Relaxed structures from a DFT study of V at the coincidence interface of Cu(111) with β-Si3N4(0001)

They can include metastable forms and reference structures, such as a clean host or a free molecule. Learned potentials proposed many of the starting structures, and made any amorphous part.

A slab (Cu60N32Si24V, net moment 1 μB), relaxed in r2SCAN with the first 23 atoms held:
117
Lattice="7.5849 0 0 -3.7924 6.5687 0 0 0 37.65" pbc="T T F"
N 2.398 0.211 15.464
N 6.218 1.977 15.464
Si 0.215 2.674 15.516
N 0.006 4.386 15.549
N 2.779 4.402 15.464
Si -1.581 5.061 15.516
Si 1.384 5.423 15.516
Si 2.376 1.151 16.909
Si 5.415 1.488 16.909
N 1.024 2.183 16.947
N 3.798 2.197 16.91
Si 3.604 3.951 16.909
N -2.411 4.607 16.947
N 1.406 6.37 16.947
Cu 0.073 2.856 18.585
Cu -1.353 5.094 18.585
Cu 1.298 5.21 18.585
Cu 3.698 0.677 18.944
Cu 5.165 2.87 18.944
Cu 2.532 3.043 18.944
Cu 1.276 0.68 18.962
Cu 6.373 0.77 18.962
Cu 3.747 5.14 18.962
V 3.794 6.322 6.159
N -0.058 4.407 6.522
Si -1.72 5.119 6.692
N 1.943 0.247 6.789
N 6.491 1.629 6.783
N 2.868 4.705 6.81
Si 1.342 5.447 6.78
Si 0.017 2.806 7.059
N 3.807 2.19 7.999
Si 2.377 1.192 8.132
Si 5.396 1.465 8.129
Si 3.619 3.916 8.145
N -2.323 4.472 8.23
N 1.115 2.404 8.276
N 1.209 6.358 8.254
N 2.328 0.255 9.627
N 6.232 1.911 9.634
N 2.823 4.433 9.638
Si 0.198 2.692 9.734
N -0.008 4.395 9.693
Si -1.587 5.088 9.662
Si 1.386 5.409 9.682
Si 2.412 1.169 11.098
Si 5.385 1.505 11.098
N 3.801 2.201 11.068
Si 3.604 3.923 11.097
N -2.402 4.625 11.124
N 1.406 6.355 11.132
N 1.018 2.193 11.154
N 2.396 0.228 12.56
N 6.208 1.964 12.562
Si 0.202 2.675 12.601
N 0.005 4.387 12.599
N 2.795 4.4 12.562
Si -1.578 5.074 12.581
Si 1.391 5.415 12.587
Si 2.411 1.168 14.017
Si 5.382 1.507 14.017
N 1.01 2.181 14.043
N 3.799 2.198 14.035
Si 3.604 3.916 14.016
N -2.403 4.621 14.035
N 1.413 6.357 14.038
Cu 0.005 4.387 20.654
Cu -1.215 2.215 20.94
Cu 1.266 2.21 20.926
Cu -2.511 4.383 20.927
Cu 2.495 4.416 20.94
Cu -1.267 6.528 20.94
Cu 1.258 6.567 20.927
Cu 0.004 0.008 20.981
Cu 3.797 2.197 20.958
Cu 0.002 1.477 23.006
Cu 2.522 1.46 22.987
Cu 5.067 1.471 22.989
Cu -1.251 3.67 22.96
Cu 1.245 3.67 22.956
Cu 3.783 3.669 22.988
Cu -2.527 5.843 23.007
Cu -0.002 5.832 22.959
Cu 2.52 5.85 23.005
Cu 3.792 0.737 25.037
Cu -0.002 2.937 25.05
Cu 2.516 2.931 25.035
Cu 5.053 2.938 25.037
Cu 1.253 5.121 25.049
Cu 1.254 0.742 25.062
Cu 6.319 0.737 25.062
Cu -1.266 5.117 25.051
Cu 3.79 5.125 25.061
Cu 2.519 0.012 27.103
Cu 5.047 0.011 27.11
Cu 7.575 0.014 27.141
Cu -1.272 2.205 27.1
Cu 1.253 2.207 27.111
Cu 3.782 2.203 27.096
Cu -2.535 4.395 27.112
Cu -0.01 4.392 27.124
Cu 2.517 4.394 27.1
Cu 2.497 1.465 29.137
Cu 5.06 1.467 29.137
Cu 3.777 3.685 29.137
Cu -0.016 1.512 29.185
Cu -1.263 3.674 29.186
Cu 1.235 3.676 29.188
Cu -2.512 5.839 29.184
Cu -0.015 5.836 29.186
Cu 2.483 5.835 29.187
Cu 1.248 0.746 31.134
Cu 6.308 0.743 31.136
Cu 3.779 0.787 31.123
Cu 2.553 2.913 31.124
Cu 5.005 2.912 31.123
Cu 3.782 5.127 31.135

A slab (Cu60N32Si24V, net moment 1 μB), relaxed in r2SCAN with the first 23 atoms held:
117
Lattice="7.5849 0 0 -3.7924 6.5687 0 0 0 37.65" pbc="T T F"
N 2.398 0.211 15.464
N 6.218 1.977 15.464
Si 0.215 2.674 15.516
N 0.006 4.386 15.549
N 2.779 4.402 15.464
Si -1.581 5.061 15.516
Si 1.384 5.423 15.516
Si 2.376 1.151 16.909
Si 5.415 1.488 16.909
N 1.024 2.183 16.947
N 3.798 2.197 16.91
Si 3.604 3.951 16.909
N -2.411 4.607 16.947
N 1.406 6.37 16.947
Cu 0.073 2.856 18.585
Cu -1.353 5.094 18.585
Cu 1.298 5.21 18.585
Cu 3.698 0.677 18.944
Cu 5.165 2.87 18.944
Cu 2.532 3.043 18.944
Cu 1.276 0.68 18.962
Cu 6.373 0.77 18.962
Cu 3.747 5.14 18.962
V -0.899 3.211 5.607
N -0.178 4.902 6.265
N 6.381 1.701 6.746
Si -1.824 5.314 6.675
N 1.788 0.449 6.785
Si 0.528 1.663 6.794
N 2.698 4.44 6.755
Si 1.3 5.207 6.984
N 3.841 2.211 8.059
Si 3.567 3.95 8.105
Si 5.398 1.485 8.153
N -2.41 4.639 8.185
Si 2.462 1.212 8.253
N 1.087 2.238 8.316
N 1.27 6.359 8.258
N 6.208 1.941 9.637
N -0.003 4.39 9.623
N 2.806 4.413 9.649
Si -1.588 5.077 9.642
N 2.425 0.224 9.672
Si 0.19 2.681 9.677
Si 1.39 5.407 9.706
Si 2.409 1.173 11.122
Si 5.38 1.514 11.104
N 1.003 2.185 11.132
N 3.796 2.202 11.092
Si 3.603 3.921 11.097
N -2.398 4.62 11.109
N 1.413 6.362 11.141
N 2.388 0.225 12.571
N 6.205 1.97 12.564
Si 0.203 2.673 12.586
N 0.009 4.388 12.581
N 2.8 4.405 12.565
Si -1.577 5.07 12.574
Si 1.396 5.416 12.591
Si 2.407 1.17 14.022
Si 5.381 1.509 14.018
N 1.008 2.185 14.038
N 3.797 2.197 14.04
Si 3.606 3.915 14.017
N -2.399 4.617 14.032
N 1.412 6.358 14.04
Cu 0.005 4.387 20.654
Cu -1.215 2.215 20.94
Cu 1.266 2.21 20.926
Cu -2.511 4.383 20.927
Cu 2.495 4.416 20.94
Cu -1.267 6.528 20.94
Cu 1.258 6.567 20.927
Cu 0.004 0.008 20.981
Cu 3.797 2.197 20.958
Cu 0.002 1.477 23.006
Cu 2.522 1.46 22.987
Cu 5.067 1.471 22.989
Cu -1.251 3.67 22.96
Cu 1.245 3.669 22.956
Cu 3.783 3.669 22.988
Cu -2.527 5.843 23.007
Cu -0.002 5.832 22.959
Cu 2.52 5.85 23.005
Cu 3.792 0.737 25.037
Cu -0.002 2.937 25.05
Cu 2.516 2.931 25.035
Cu 5.053 2.938 25.037
Cu 1.253 5.12 25.049
Cu 1.254 0.742 25.062
Cu 6.319 0.737 25.062
Cu -1.266 5.116 25.051
Cu 3.79 5.125 25.061
Cu 2.519 0.012 27.103
Cu 5.047 0.011 27.11
Cu 7.575 0.013 27.141
Cu -1.272 2.205 27.1
Cu 1.253 2.206 27.111
Cu 3.782 2.203 27.096
Cu -2.535 4.395 27.112
Cu -0.01 4.392 27.124
Cu 2.517 4.394 27.1
Cu 2.497 1.465 29.137
Cu 5.06 1.466 29.137
Cu 3.777 3.685 29.137
Cu -0.016 1.512 29.185
Cu -1.263 3.674 29.186
Cu 1.235 3.676 29.188
Cu -2.511 5.839 29.184
Cu -0.015 5.836 29.186
Cu 2.483 5.835 29.187
Cu 1.248 0.746 31.134
Cu 6.308 0.742 31.136
Cu 3.779 0.787 31.123
Cu 2.554 2.912 31.124
Cu 5.005 2.912 31.123
Cu 3.781 5.127 31.135

A slab (Cu59N32Si24V, net moment 1 μB), relaxed in r2SCAN with the first 23 atoms held:
116
Lattice="7.5849 0 0 -3.7924 6.5687 0 0 0 37.65" pbc="T T F"
N 2.398 0.211 15.464
N 6.218 1.977 15.464
Si 0.215 2.674 15.516
N 0.006 4.386 15.549
N 2.779 4.402 15.464
Si -1.581 5.061 15.516
Si 1.384 5.423 15.516
Si 2.376 1.151 16.909
Si 5.415 1.488 16.909
N 1.024 2.183 16.947
N 3.798 2.197 16.91
Si 3.604 3.951 16.909
N -2.411 4.607 16.947
N 1.406 6.37 16.947
Cu 0.073 2.856 18.585
Cu -1.353 5.094 18.585
Cu 1.298 5.21 18.585
Cu 3.698 0.677 18.944
Cu 5.165 2.87 18.944
Cu 2.532 3.043 18.944
Cu 1.276 0.68 18.962
Cu 6.373 0.77 18.962
Cu 3.747 5.14 18.962
V 7.374 0.137 6.159
N 0.056 4.432 6.522
Si 1.504 5.514 6.693
N 1.963 0.149 6.784
N 6.436 1.749 6.81
Si 0.257 2.699 6.78
N 3.037 4.778 6.789
Si -1.367 5.167 7.059
N 3.788 2.192 7.999
Si 2.367 1.179 8.129
Si 5.377 1.493 8.145
Si 3.64 3.93 8.132
N 1.245 6.36 8.23
N 1.112 2.358 8.254
N -2.265 4.417 8.276
N 2.335 0.232 9.634
N 6.223 1.924 9.638
N 2.852 4.441 9.627
Si 0.202 2.68 9.682
N 0.02 4.394 9.692
Si -1.557 5.067 9.734
Si 1.411 5.415 9.662
Si 2.406 1.169 11.098
Si 5.39 1.502 11.097
N 1.012 2.189 11.132
N 3.801 2.192 11.068
Si 3.601 3.911 11.098
N 1.417 6.352 11.124
N -2.4 4.606 11.153
N 2.393 0.226 12.562
N 6.209 1.963 12.562
Si 0.204 2.672 12.587
N 0.007 4.387 12.599
N 2.795 4.395 12.56
Si -1.574 5.072 12.601
Si 1.394 5.414 12.581
Si 2.41 1.169 14.017
Si 5.385 1.506 14.016
N 1.01 2.182 14.038
N 3.799 2.196 14.035
Si 3.601 3.912 14.017
N -2.406 4.619 14.043
N 1.414 6.355 14.035
Cu 0.005 4.386 20.654
Cu -1.214 2.214 20.941
Cu 1.267 2.208 20.927
Cu -2.511 4.382 20.926
Cu 2.495 4.416 20.941
Cu -1.266 6.527 20.939
Cu 1.259 6.566 20.927
Cu 0.004 0.008 20.982
Cu 3.796 2.197 20.957
Cu 0.001 1.476 23.009
Cu 2.522 1.459 22.989
Cu 5.067 1.471 22.986
Cu -1.25 3.669 22.958
Cu 1.245 3.669 22.955
Cu 3.783 3.668 22.989
Cu -2.528 5.843 23.005
Cu 0 5.83 22.957
Cu 2.519 5.85 23.007
Cu 3.794 0.735 25.035
Cu 2.514 2.931 25.038
Cu 5.055 2.935 25.034
Cu -1.265 5.115 25.04
Cu 1.252 0.742 25.065
Cu 6.319 0.737 25.065
Cu 0 2.935 25.052
Cu 1.256 5.118 25.051
Cu 3.788 5.127 25.064
Cu 2.52 0.01 27.087
Cu 5.053 0.006 27.113
Cu -1.267 2.203 27.103
Cu 1.246 2.206 27.127
Cu 3.781 2.203 27.086
Cu -2.534 4.395 27.096
Cu -0.01 4.392 27.112
Cu 2.513 4.399 27.116
Cu 7.565 0.019 27.155
Cu 2.504 1.465 29.118
Cu 5.085 1.452 29.128
Cu 3.78 3.679 29.117
Cu -1.254 3.668 29.158
Cu 1.234 3.676 29.205
Cu -2.52 5.845 29.15
Cu -0.004 5.831 29.16
Cu -0.035 1.494 29.258
Cu 2.489 5.863 29.264
Cu 1.354 0.68 31.106
Cu 3.809 0.768 31.07
Cu 2.591 2.892 31.112
Cu 5.035 2.898 31.069
Cu 3.897 5.068 31.107

A slab (Cu59N32Si24V, net moment 2.6 μB), relaxed in r2SCAN with the first 23 atoms held:
116
Lattice="7.5849 0 0 -3.7924 6.5687 0 0 0 37.65" pbc="T T F"
N 2.398 0.211 15.464
N 6.218 1.977 15.464
Si 0.215 2.674 15.516
N 0.006 4.386 15.549
N 2.779 4.402 15.464
Si -1.581 5.061 15.516
Si 1.384 5.423 15.516
Si 2.376 1.151 16.909
Si 5.415 1.488 16.909
N 1.024 2.183 16.947
N 3.798 2.197 16.91
Si 3.604 3.951 16.909
N -2.411 4.607 16.947
N 1.406 6.37 16.947
Cu 0.073 2.856 18.585
Cu -1.353 5.094 18.585
Cu 1.298 5.21 18.585
Cu 3.698 0.677 18.944
Cu 5.165 2.87 18.944
Cu 2.532 3.043 18.944
Cu 1.276 0.68 18.962
Cu 6.373 0.77 18.962
Cu 3.747 5.14 18.962
N 0.006 4.386 6.497
N 2.367 0.26 6.712
N 6.191 1.925 6.713
N 2.837 4.405 6.713
Si -0.025 2.71 6.967
Si 1.473 5.198 6.967
Si -1.43 5.252 6.967
Si 2.403 1.184 8.116
Si 5.373 1.495 8.116
Si 3.619 3.911 8.116
N 3.798 2.197 8.157
N 1.031 2.269 8.219
N -2.34 4.557 8.218
N 1.327 6.332 8.219
N 2.35 0.248 9.641
N 6.21 1.916 9.641
N 0.006 4.386 9.645
N 2.835 4.426 9.641
Si 0.184 2.659 9.695
Si -1.579 5.095 9.695
Si 1.412 5.404 9.695
Si 2.412 1.171 11.101
Si 5.38 1.509 11.101
N 1.013 2.193 11.132
N 3.798 2.197 11.111
Si 3.603 3.911 11.101
N -2.397 4.61 11.132
N 1.402 6.355 11.132
N 2.387 0.226 12.563
N 6.211 1.96 12.563
Si 0.203 2.672 12.588
N 0.006 4.386 12.589
N 2.797 4.404 12.563
Si -1.577 5.072 12.588
Si 1.392 5.414 12.588
Si 2.409 1.169 14.017
Si 5.383 1.508 14.017
N 1.011 2.185 14.038
N 3.798 2.197 14.043
Si 3.603 3.913 14.017
N -2.403 4.617 14.038
N 1.41 6.357 14.038
Cu 0.004 4.387 20.651
Cu -1.217 2.213 20.938
Cu 1.264 2.21 20.926
Cu -2.518 4.384 20.925
Cu 2.492 4.415 20.942
Cu -1.268 6.527 20.94
Cu 1.256 6.567 20.929
Cu 0.004 0.008 20.983
Cu 3.797 2.197 20.958
Cu -1.253 3.672 22.944
Cu -0.003 1.478 23.008
Cu 2.519 1.46 22.985
Cu 5.066 1.473 22.992
Cu 1.241 3.671 22.957
Cu 3.78 3.671 22.99
Cu -2.532 5.844 23.009
Cu -0.004 5.832 22.962
Cu 2.517 5.852 23.009
Cu 3.789 0.737 25.031
Cu -0.014 2.944 25.043
Cu 2.509 2.934 25.031
Cu 5.054 2.945 25.029
Cu -1.272 5.113 25.044
Cu 1.246 0.744 25.059
Cu 6.314 0.739 25.075
Cu 1.248 5.122 25.055
Cu 3.784 5.129 25.076
Cu 2.513 0.008 27.092
Cu 5.036 0.011 27.122
Cu -1.274 2.21 27.107
Cu 1.24 2.21 27.101
Cu 3.79 2.211 27.078
Cu -2.537 4.396 27.119
Cu -0.018 4.392 27.133
Cu 2.506 4.392 27.112
Cu -0.008 0.019 27.165
Cu 5.07 1.455 29.146
Cu 3.765 3.701 29.148
Cu -0.028 1.519 29.217
V 2.518 1.478 29.205
Cu -1.28 3.667 29.209
Cu 1.215 3.683 29.211
Cu -2.516 5.826 29.215
Cu -0.021 5.818 29.207
Cu 2.478 5.837 29.189
Cu 4.938 2.877 31.122
Cu 1.213 0.72 31.219
Cu 3.748 0.729 31.213
Cu 6.281 0.722 31.155
Cu 2.484 2.913 31.217
Cu 3.739 5.116 31.153

A slab (Cu60N32Si24V, net moment 1 μB), relaxed in r2SCAN with the first 23 atoms held:
117
Lattice="7.5849 0 0 -3.7924 6.5687 0 0 0 37.65" pbc="T T F"
N 2.398 0.211 15.464
N 6.218 1.977 15.464
Si 0.215 2.674 15.516
N 0.006 4.386 15.549
N 2.779 4.402 15.464
Si -1.581 5.061 15.516
Si 1.384 5.423 15.516
Si 2.376 1.151 16.909
Si 5.415 1.488 16.909
N 1.024 2.183 16.947
N 3.798 2.197 16.91
Si 3.604 3.951 16.909
N -2.411 4.607 16.947
N 1.406 6.37 16.947
Cu 0.073 2.856 18.585
Cu -1.353 5.094 18.585
Cu 1.298 5.21 18.585
Cu 3.698 0.677 18.944
Cu 5.165 2.87 18.944
Cu 2.532 3.043 18.944
Cu 1.276 0.68 18.962
Cu 6.373 0.77 18.962
Cu 3.747 5.14 18.962
V -0.325 4.133 5.5
N 0.816 5.303 5.767
N 6.322 1.177 6.747
Si 0.366 1.825 6.71
Si -2.408 5.343 6.691
N 1.602 0.497 6.758
N 3.398 4.947 6.774
Si 2.057 6.007 6.774
N 3.782 2.203 7.999
Si 2.336 1.229 8.182
Si 5.34 1.446 8.2
Si 3.677 3.939 8.188
N 1.014 2.333 8.268
N -2.277 4.519 8.256
N 1.283 6.312 8.294
N 2.384 0.249 9.625
N 6.181 1.961 9.635
N 2.816 4.394 9.635
Si 0.166 2.7 9.683
Si -1.543 5.088 9.675
Si 1.387 5.376 9.697
N 0.005 4.391 9.758
Si 2.398 1.174 11.101
Si 5.378 1.502 11.109
N 0.989 2.173 11.126
N 3.794 2.196 11.084
Si 3.611 3.916 11.106
N -2.405 4.637 11.124
N 1.429 6.351 11.135
N 2.396 0.228 12.559
N 6.202 1.972 12.564
Si 0.202 2.673 12.586
N 0.006 4.387 12.612
N 2.793 4.394 12.563
Si -1.577 5.073 12.583
Si 1.392 5.414 12.591
Si 2.409 1.169 14.016
Si 5.382 1.508 14.018
N 1.007 2.179 14.037
N 3.798 2.196 14.041
Si 3.604 3.913 14.017
N -2.406 4.622 14.037
N 1.416 6.358 14.04
Cu 0.005 4.387 20.654
Cu -1.215 2.215 20.94
Cu 1.266 2.21 20.926
Cu -2.511 4.383 20.927
Cu 2.494 4.416 20.939
Cu -1.267 6.528 20.939
Cu 1.258 6.567 20.927
Cu 0.004 0.008 20.982
Cu 3.797 2.197 20.958
Cu 0.002 1.477 23.006
Cu 2.522 1.46 22.987
Cu 5.067 1.471 22.989
Cu -1.251 3.67 22.96
Cu 1.245 3.67 22.956
Cu 3.783 3.669 22.988
Cu -2.527 5.843 23.007
Cu -0.002 5.832 22.959
Cu 2.52 5.85 23.005
Cu 3.792 0.737 25.037
Cu -0.003 2.937 25.05
Cu 2.516 2.931 25.035
Cu 5.053 2.938 25.037
Cu 1.253 5.121 25.049
Cu 1.254 0.742 25.062
Cu 6.319 0.737 25.062
Cu -1.266 5.116 25.051
Cu 3.79 5.125 25.061
Cu 2.519 0.012 27.103
Cu 5.047 0.011 27.11
Cu 7.575 0.014 27.141
Cu -1.272 2.205 27.1
Cu 1.253 2.206 27.111
Cu 3.782 2.203 27.096
Cu -2.535 4.395 27.112
Cu -0.01 4.392 27.124
Cu 2.517 4.394 27.1
Cu 2.497 1.465 29.137
Cu 5.06 1.467 29.137
Cu 3.777 3.685 29.137
Cu -0.016 1.512 29.185
Cu -1.263 3.674 29.186
Cu 1.234 3.676 29.188
Cu -2.512 5.839 29.184
Cu -0.015 5.836 29.186
Cu 2.483 5.835 29.187
Cu 1.247 0.746 31.134
Cu 6.308 0.743 31.136
Cu 3.779 0.787 31.123
Cu 2.553 2.912 31.124
Cu 5.005 2.912 31.123
Cu 3.781 5.127 31.135

A slab (Cu59N32Si24V, net moment 3 μB), relaxed in r2SCAN with the first 23 atoms held:
116
Lattice="7.5849 0 0 -3.7924 6.5687 0 0 0 37.65" pbc="T T F"
N 2.398 0.211 15.464
N 6.218 1.977 15.464
Si 0.215 2.674 15.516
N 0.006 4.386 15.549
N 2.779 4.402 15.464
Si -1.581 5.061 15.516
Si 1.384 5.423 15.516
Si 2.376 1.151 16.909
Si 5.415 1.488 16.909
N 1.024 2.183 16.947
N 3.798 2.197 16.91
Si 3.604 3.951 16.909
N -2.411 4.607 16.947
N 1.406 6.37 16.947
Cu 0.073 2.856 18.585
Cu -1.353 5.094 18.585
Cu 1.298 5.21 18.585
Cu 3.698 0.677 18.944
Cu 5.165 2.87 18.944
Cu 2.532 3.043 18.944
Cu 1.276 0.68 18.962
Cu 6.373 0.77 18.962
Cu 3.747 5.14 18.962
N 0.006 4.387 6.497
N 2.367 0.261 6.713
N 6.191 1.925 6.713
N 2.837 4.405 6.713
Si -0.026 2.71 6.967
Si 1.473 5.198 6.966
Si -1.43 5.252 6.967
Si 2.403 1.185 8.117
Si 5.373 1.496 8.117
Si 3.619 3.912 8.117
N 3.798 2.197 8.158
N 1.031 2.27 8.218
N -2.34 4.557 8.218
N 1.326 6.333 8.218
N 2.349 0.248 9.641
N 6.21 1.917 9.641
N 0.006 4.387 9.644
N 2.835 4.427 9.641
Si 0.184 2.66 9.695
Si -1.579 5.096 9.695
Si 1.412 5.405 9.695
Si 2.411 1.171 11.101
Si 5.38 1.509 11.101
N 1.013 2.194 11.132
N 3.798 2.197 11.111
Si 3.603 3.911 11.101
N -2.397 4.61 11.132
N 1.401 6.356 11.132
N 2.386 0.226 12.563
N 6.211 1.96 12.564
Si 0.203 2.672 12.588
N 0.006 4.386 12.589
N 2.797 4.405 12.563
Si -1.577 5.072 12.588
Si 1.391 5.414 12.588
Si 2.409 1.169 14.017
Si 5.383 1.508 14.017
N 1.01 2.185 14.038
N 3.798 2.197 14.043
Si 3.603 3.913 14.017
N -2.403 4.616 14.038
N 1.41 6.357 14.038
Cu 0.002 4.386 20.654
Cu -1.219 2.213 20.942
Cu 1.261 2.21 20.924
Cu -2.516 4.382 20.928
Cu 2.493 4.414 20.94
Cu -1.269 6.526 20.938
Cu 1.256 6.566 20.928
Cu 0.003 0.007 20.981
Cu 3.796 2.196 20.958
Cu -0.004 1.476 23.006
Cu 2.515 1.459 22.978
Cu 5.061 1.471 22.992
Cu -1.256 3.669 22.959
Cu 1.239 3.669 22.956
Cu 3.779 3.668 22.991
Cu -2.532 5.843 23.007
Cu -0.007 5.832 22.96
Cu 2.516 5.849 23.004
Cu 3.781 0.74 25.032
Cu 2.51 2.928 25.031
Cu 5.049 2.938 25.041
Cu -1.273 5.116 25.05
Cu 1.248 5.122 25.049
Cu 1.243 0.74 25.055
Cu 6.31 0.737 25.066
Cu -0.01 2.937 25.05
Cu 3.782 5.123 25.064
Cu 2.506 0.018 27.09
Cu 5.037 0.013 27.121
Cu -1.273 2.206 27.108
Cu 1.248 2.196 27.098
Cu 3.781 2.204 27.095
Cu -2.538 4.397 27.117
Cu -0.015 4.394 27.12
Cu 2.511 4.391 27.111
Cu 7.556 0.006 27.156
Cu 2.514 1.476 29.133
Cu 5.071 1.492 29.146
Cu 3.802 3.683 29.144
Cu -0.012 1.506 29.185
Cu 1.207 3.638 29.167
Cu -1.263 3.676 29.202
Cu -2.517 5.846 29.181
Cu -0.065 5.835 29.166
V 2.445 5.818 29.391
Cu 1.304 0.773 31.13
Cu 3.837 0.781 31.113
Cu 5.019 2.921 31.148
Cu 2.574 2.965 31.112
Cu 6.396 0.849 31.267
Cu 3.918 5.147 31.261

A slab (Cu59N32Si24V, net moment 3.3 μB), relaxed in r2SCAN with the first 23 atoms held:
116
Lattice="7.5849 0 0 -3.7924 6.5687 0 0 0 37.65" pbc="T T F"
N 2.398 0.211 15.464
N 6.218 1.977 15.464
Si 0.215 2.674 15.516
N 0.006 4.386 15.549
N 2.779 4.402 15.464
Si -1.581 5.061 15.516
Si 1.384 5.423 15.516
Si 2.376 1.151 16.909
Si 5.415 1.488 16.909
N 1.024 2.183 16.947
N 3.798 2.197 16.91
Si 3.604 3.951 16.909
N -2.411 4.607 16.947
N 1.406 6.37 16.947
Cu 0.073 2.856 18.585
Cu -1.353 5.094 18.585
Cu 1.298 5.21 18.585
Cu 3.698 0.677 18.944
Cu 5.165 2.87 18.944
Cu 2.532 3.043 18.944
Cu 1.276 0.68 18.962
Cu 6.373 0.77 18.962
Cu 3.747 5.14 18.962
N 0.006 4.386 6.497
N 2.366 0.26 6.712
N 6.191 1.925 6.713
N 2.837 4.405 6.713
Si -0.025 2.71 6.967
Si 1.473 5.197 6.967
Si -1.431 5.251 6.967
Si 2.403 1.183 8.116
Si 5.373 1.495 8.116
Si 3.619 3.911 8.116
N 3.798 2.196 8.157
N 1.031 2.269 8.219
N -2.34 4.557 8.218
N 1.327 6.332 8.219
N 2.35 0.248 9.641
N 6.21 1.916 9.641
N 0.006 4.386 9.645
N 2.835 4.425 9.641
Si 0.184 2.659 9.695
Si -1.579 5.095 9.695
Si 1.412 5.404 9.695
Si 2.412 1.17 11.101
Si 5.38 1.509 11.101
N 1.013 2.193 11.132
N 3.798 2.196 11.111
Si 3.603 3.91 11.101
N -2.397 4.61 11.132
N 1.402 6.355 11.132
N 2.387 0.226 12.563
N 6.211 1.96 12.563
Si 0.203 2.672 12.588
N 0.006 4.386 12.589
N 2.797 4.404 12.563
Si -1.577 5.072 12.588
Si 1.392 5.414 12.588
Si 2.409 1.169 14.017
Si 5.383 1.508 14.017
N 1.01 2.185 14.038
N 3.798 2.196 14.043
Si 3.603 3.913 14.017
N -2.403 4.617 14.038
N 1.41 6.357 14.038
Cu 0.005 4.386 20.654
Cu -1.214 2.213 20.94
Cu 1.267 2.208 20.927
Cu -2.51 4.381 20.926
Cu 2.496 4.414 20.94
Cu -1.265 6.526 20.938
Cu 1.26 6.566 20.927
Cu 0.004 0.007 20.98
Cu 3.797 2.196 20.96
Cu 0.003 1.474 23.008
Cu 2.523 1.456 22.988
Cu 5.068 1.469 22.991
Cu -1.249 3.666 22.959
Cu 1.247 3.667 22.957
Cu 3.785 3.667 22.989
Cu -2.527 5.842 22.999
Cu 0.001 5.83 22.957
Cu 2.522 5.849 23.006
Cu 3.794 0.735 25.041
Cu -0.003 2.933 25.049
Cu 2.519 2.926 25.036
Cu 5.055 2.933 25.041
Cu -1.268 5.116 25.035
Cu 1.254 5.12 25.047
Cu 1.253 0.736 25.06
Cu 6.317 0.736 25.071
Cu 3.792 5.126 25.059
Cu 2.523 0.01 27.094
Cu 5.051 0.004 27.129
Cu -1.266 2.202 27.119
Cu 1.255 2.193 27.1
Cu 3.79 2.195 27.107
Cu -0.025 4.399 27.1
Cu 2.526 4.396 27.089
Cu 5.051 4.388 27.103
Cu 7.569 0.014 27.153
Cu 1.221 3.681 29.101
Cu 3.775 3.669 29.15
Cu -2.506 5.832 29.145
Cu 0.004 1.514 29.227
Cu 2.506 1.469 29.15
Cu 5.075 1.455 29.163
Cu -1.265 3.671 29.198
Cu -0.016 5.836 29.199
Cu 2.489 5.814 29.227
Cu 1.298 0.65 31.154
Cu 6.341 0.72 31.173
Cu 3.785 0.798 31.154
Cu 4.997 2.898 31.153
Cu 3.88 5.123 31.154
V 2.344 3.024 31.272
